Relaxed surfaces of TaMnSi (Pnma)

Miller indices refer to the conventional cell with roughly a = 6.3 Å, b = 3.6 Å, c = 7.3 Å. A slab's termination, or an adsorbate's site, needn't be the most stable one. Unless it was free, the lattice is the bulk crystal's, which may come from another functional.

A (210) slab (20 Mn, 20 Si and 20 Ta atoms, net moment 48.1 μB), relaxed in r2SCAN:
60
Lattice="7.4614 0 0 0 9.4759 0 0 0 25.6264" pbc="T T F"
Si 6.537 2.473 7.333
Si 4.656 7.211 7.333
Ta 5.096 4.724 7.869
Ta 6.097 9.462 7.869
Mn 4.201 2.011 7.967
Mn 6.991 6.749 7.967
Mn 0.434 4.305 8.102
Mn 3.296 9.043 8.102
Si 2.742 3.816 8.52
Si 0.989 8.554 8.52
Ta 1.282 1.634 8.603
Ta 2.448 6.372 8.603
Si 4.672 0.465 9.879
Si 6.52 5.203 9.879
Ta 6.183 2.611 10.047
Ta 5.009 7.349 10.047
Mn 4.19 4.618 10.361
Mn 7.002 9.356 10.361
Mn 3.234 2.223 10.484
Mn 0.497 6.961 10.484
Ta 1.328 4.214 10.866
Ta 2.403 8.952 10.866
Si 0.945 1.644 11.123
Si 2.785 6.381 11.123
Si 4.705 3.083 12.155
Si 6.487 7.821 12.155
Ta 5.016 0.509 12.425
Ta 6.176 5.247 12.425
Mn 6.999 2.558 12.759
Mn 4.193 7.296 12.759
Mn 0.463 0.074 12.867
Mn 3.268 4.812 12.867
Ta 2.445 2.123 13.201
Ta 1.285 6.861 13.201
Si 0.974 4.287 13.471
Si 2.756 9.025 13.471
Si 6.516 0.989 14.504
Si 4.676 5.727 14.504
Ta 5.058 3.156 14.76
Ta 6.134 7.894 14.76
Mn 4.228 0.409 15.143
Mn 6.964 5.147 15.143
Mn 0.459 2.752 15.265
Mn 3.272 7.49 15.265
Ta 1.279 0.021 15.579
Ta 2.452 4.759 15.579
Si 2.789 2.167 15.747
Si 0.941 6.905 15.747
Ta 6.179 0.998 17.024
Ta 5.013 5.736 17.024
Si 6.473 3.554 17.106
Si 4.719 8.292 17.106
Mn 4.165 3.065 17.524
Mn 7.027 7.803 17.524
Mn 3.261 0.621 17.659
Mn 0.47 5.359 17.659
Ta 1.365 2.646 17.758
Ta 2.366 7.384 17.758
Si 0.925 0.159 18.293
Si 2.806 4.897 18.293

A (112) slab (20 Mn, 20 Si and 20 Ta atoms, net moment 45.8 μB), relaxed in r2SCAN:
60
Lattice="7.2373 0 0 3.4464 9.6789 0 0 0 25.6588" pbc="T T F"
Si 6.07 6.97 7.336
Si 1.722 4.667 7.448
Mn 7.542 8.871 7.359
Mn 1.268 2.338 7.95
Mn 3.84 3.542 8.037
Ta 3.69 6.31 7.959
Ta 5.951 1.412 8.177
Ta 6.464 4.526 8.341
Si 3.386 1.232 8.424
Si 9.658 8.521 8.487
Ta 4.92 9.125 8.497
Mn 8.185 6.637 8.634
Mn 5.867 6.975 9.811
Si 4.479 5.028 9.948
Si 7.247 2.708 9.982
Ta 1.96 4.423 10.141
Ta 7.69 9.116 10.265
Mn 6.917 0.394 10.372
Mn 2.078 1.551 10.454
Ta 4.691 2.49 10.569
Ta 3.182 7.243 10.755
Si 7.92 6.608 11.007
Si 5.18 8.954 11.037
Mn 6.524 4.711 11.096
Si 2.746 3.088 12.23
Mn 4.151 4.98 12.239
Si 5.516 0.711 12.273
Ta 7.474 2.434 12.545
Ta 5.964 7.128 12.691
Mn 8.637 8.121 12.781
Mn 3.77 9.273 12.878
Ta 2.996 0.587 12.968
Ta 8.724 5.281 13.114
Mn 4.809 2.735 13.42
Si 6.215 4.627 13.428
Si 3.444 7.004 13.386
Mn 2.437 3.004 14.563
Si 7.227 8.44 14.622
Si 1.041 1.107 14.652
Ta 5.778 0.473 14.904
Ta 4.269 5.225 15.09
Mn 6.882 6.165 15.205
Mn 9.281 7.321 15.286
Ta 4.717 8.279 15.394
Ta 7.001 3.292 15.518
Si 4.482 2.688 15.711
Si 8.951 5.007 15.676
Mn 3.093 0.74 15.848
Mn 0.776 1.078 17.025
Si 5.574 6.484 17.234
Ta 7.487 8.269 17.162
Si 9.986 8.873 17.172
Ta 2.496 3.19 17.318
Ta 3.01 6.304 17.482
Mn 5.12 4.174 17.622
Ta 5.271 1.406 17.7
Mn 7.692 5.378 17.709
Si 7.238 3.048 18.211
Si 2.89 0.746 18.322
Mn 4.865 8.523 18.3

A (101) slab (12 Mn, 12 Si and 12 Ta atoms, net moment 25.8 μB), relaxed in r2SCAN:
36
Lattice="3.5315 0 0 0 9.7765 0 0 0 28.0765" pbc="T T F"
Si 0.883 0.491 7.218
Ta 2.649 2.348 7.743
Ta 0.883 7.762 7.977
Mn 2.649 5.606 8.091
Si 0.883 4.012 8.595
Mn 2.649 9.619 8.798
Mn 0.883 1.692 9.545
Si 2.649 7.393 9.789
Mn 0.883 5.882 10.174
Ta 2.649 3.704 10.593
Si 2.649 1.024 10.97
Ta 0.883 8.869 10.991
Si 0.883 4.66 12.271
Ta 2.649 6.602 12.303
Ta 0.883 2.014 12.617
Mn 2.649 9.57 13.084
Si 0.883 8.07 13.536
Mn 2.649 3.975 13.663
Mn 0.883 5.801 14.414
Si 2.649 1.706 14.54
Mn 0.883 0.206 14.992
Ta 2.649 7.762 15.459
Ta 0.883 3.175 15.773
Si 2.649 5.117 15.805
Ta 2.649 0.907 17.086
Si 0.883 8.752 17.106
Ta 0.883 6.073 17.484
Mn 2.649 3.894 17.902
Si 0.883 2.383 18.288
Mn 2.649 8.085 18.532
Mn 0.883 0.158 19.279
Si 2.649 5.765 19.482
Mn 0.883 4.17 19.985
Ta 2.649 2.015 20.1
Ta 0.883 7.429 20.333
Si 2.649 9.285 20.859

A (013) slab (24 Mn, 24 Si and 24 Ta atoms, net moment 61.8 μB), relaxed in r2SCAN:
72
Lattice="6.3172 0 0 0 12.9582 0 0 0 26.0172" pbc="T T F"
Si 1.656 5.911 7.478
Si 1.502 12.39 7.478
Mn 2.228 1.739 7.734
Ta 0.226 3.742 7.741
Mn 0.931 8.219 7.734
Ta 2.933 10.221 7.741
Mn 5.401 6.164 7.884
Mn 4.075 12.643 7.884
Si 4.656 2.053 8.049
Si 4.82 8.532 8.049
Ta 3.367 4.264 8.497
Ta 6.109 10.743 8.497
Ta 0.197 0.738 9.43
Ta 2.962 7.218 9.43
Si 1.53 3.01 9.755
Mn 0.884 5.33 9.804
Si 1.629 9.489 9.755
Mn 2.274 11.809 9.804
Mn 5.468 3.328 10.091
Mn 4.008 9.807 10.091
Si 4.824 5.599 10.222
Si 4.652 12.078 10.222
Ta 3.423 1.399 10.403
Ta 6.052 7.878 10.403
Ta 2.944 4.353 11.542
Ta 0.214 10.832 11.542
Si 1.487 0.17 11.693
Si 1.672 6.649 11.693
Mn 0.866 2.428 11.889
Mn 2.292 8.907 11.889
Mn 5.448 0.448 12.115
Mn 4.028 6.927 12.115
Si 4.824 2.718 12.267
Si 4.652 9.197 12.267
Ta 6.094 5.022 12.46
Ta 3.382 11.501 12.46
Ta 2.935 1.457 13.557
Ta 0.223 7.936 13.557
Si 1.665 3.761 13.75
Si 1.493 10.24 13.75
Mn 2.289 6.031 13.902
Mn 0.87 12.51 13.902
Mn 4.025 4.051 14.128
Mn 5.451 10.53 14.128
Si 4.646 6.309 14.324
Si 4.83 12.788 14.324
Ta 6.103 2.126 14.476
Ta 3.373 8.605 14.476
Ta 0.265 5.08 15.614
Ta 2.894 11.559 15.614
Si 1.665 0.88 15.795
Si 1.493 7.359 15.795
Mn 2.309 3.151 15.927
Mn 0.849 9.63 15.927
Mn 4.043 1.149 16.213
Mn 5.433 7.628 16.213
Si 4.688 3.469 16.262
Si 4.788 9.949 16.262
Ta 3.355 5.741 16.587
Ta 6.12 12.22 16.587
Ta 0.208 2.215 17.52
Ta 2.95 8.695 17.52
Si 1.497 4.426 17.969
Si 1.662 10.905 17.969
Mn 2.243 0.315 18.133
Mn 0.916 6.795 18.133
Ta 3.384 2.737 18.276
Mn 5.387 4.74 18.283
Ta 6.092 9.216 18.276
Mn 4.089 11.219 18.283
Si 4.815 0.568 18.54
Si 4.661 7.047 18.54
